Relaxed point defects in K2TiCl4 (C2/c)

Each is one defect in a periodic cell, named by the atoms that it adds and removes. Nearby atoms may have rearranged, and its site needn't be the most stable one. Unless it was free, the lattice is the bulk crystal's, which may come from another functional.

One Ti vacancy (Cl48K24Ti11, net moment 4 μB), relaxed in r2SCAN+U:
83
Lattice="0 -12.0615 0 -13.088 0 0.1776 3.4107 0 -14.9108" pbc="T T T"
Cl 1.231 -11.243 -14.45
K -1.643 -9.797 -14.253
Cl -5.415 -5.171 -14.159
K -8.467 -3.692 -14.172
Cl 1.623 -4.865 -13.873
Cl -5.134 -10.866 -13.753
Cl -1.987 -4.023 -13.694
Cl -8.502 -10.026 -13.477
Ti -0.497 -6.064 -13.069
K 0.536 -1.961 -13.056
Ti -7.224 -12.059 -12.99
K -6.345 -7.93 -12.73
Cl 0.79 -8.172 -12.563
Cl -2.794 -7.255 -12.569
Cl -5.848 -2.018 -12.441
Cl -9.256 -1.214 -12.24
Cl -1.002 -11.427 -11.671
Cl -7.678 -5.183 -11.463
K 2.509 -10.563 -11.285
K -3.929 -12.056 -11.185
K 2.555 -6.074 -11.18
K -3.963 -4.448 -11.096
Cl -6.852 -11.282 -10.725
Cl -0.321 -5.263 -10.706
Cl -8.732 -8.164 -9.682
Cl -2.321 -2.087 -9.675
Cl 1.349 -1.282 -9.663
Cl -5.165 -7.221 -9.642
K -1.648 -7.962 -9.423
K -8.293 -2.068 -9.364
Ti -0.922 -0.032 -9.254
Ti -7.471 -6.054 -9.134
Cl 0.63 -10.073 -8.672
Cl -3.004 -10.75 -8.562
Cl -5.959 -4.027 -8.499
Cl -9.593 -4.864 -8.294
K -6.15 -9.796 -7.962
Cl -2.556 -5.187 -8.002
K 0.366 -3.806 -7.975
Cl -9.051 -11.309 -7.932
Ti -4.837 -6.033 -7.366
Ti -11.38 -0.003 -7.277
K -10.039 -8.26 -6.756
K -3.524 -2.269 -6.766
Cl -0.621 -0.757 -6.799
Cl -7.118 -6.879 -6.73
Cl -0.081 -7.198 -6.439
Cl -3.716 -8.039 -6.232
Cl -6.666 -1.312 -6.167
Cl -10.302 -1.992 -6.057
Ti -2.204 -6.011 -5.599
Ti -8.751 -12.033 -5.476
K -1.376 -9.998 -5.374
K -8.022 -4.104 -5.313
Cl -11.023 -10.784 -5.069
Cl -7.355 -9.975 -5.054
Cl -4.511 -4.845 -5.09
Cl -0.945 -3.899 -5.049
Cl -9.355 -6.799 -4.027
Cl -2.821 -0.778 -4.005
K -5.707 -7.615 -3.635
K -12.23 -5.989 -3.553
K -5.745 -0.005 -3.545
K -12.187 -1.5 -3.446
Cl -1.997 -6.882 -3.27
Cl -8.672 -0.635 -3.058
Cl -0.418 -10.848 -2.492
Cl -3.823 -10.045 -2.291
Cl -6.881 -4.809 -2.164
Cl -10.467 -3.891 -2.169
K -3.325 -4.132 -2.003
K -10.209 -10.104 -1.674
Ti -9.178 -6 -1.664
Ti -2.448 -0.002 -1.74
Cl -1.171 -2.035 -1.25
Cl -7.688 -8.041 -1.039
Cl -4.539 -1.195 -0.978
Cl -11.298 -7.2 -0.86
K -1.207 -8.371 -0.56
Cl -4.259 -6.893 -0.574
K -8.029 -2.269 -0.478
Cl -10.903 -0.822 -0.279
Ti -6.543 -6.032 0.088
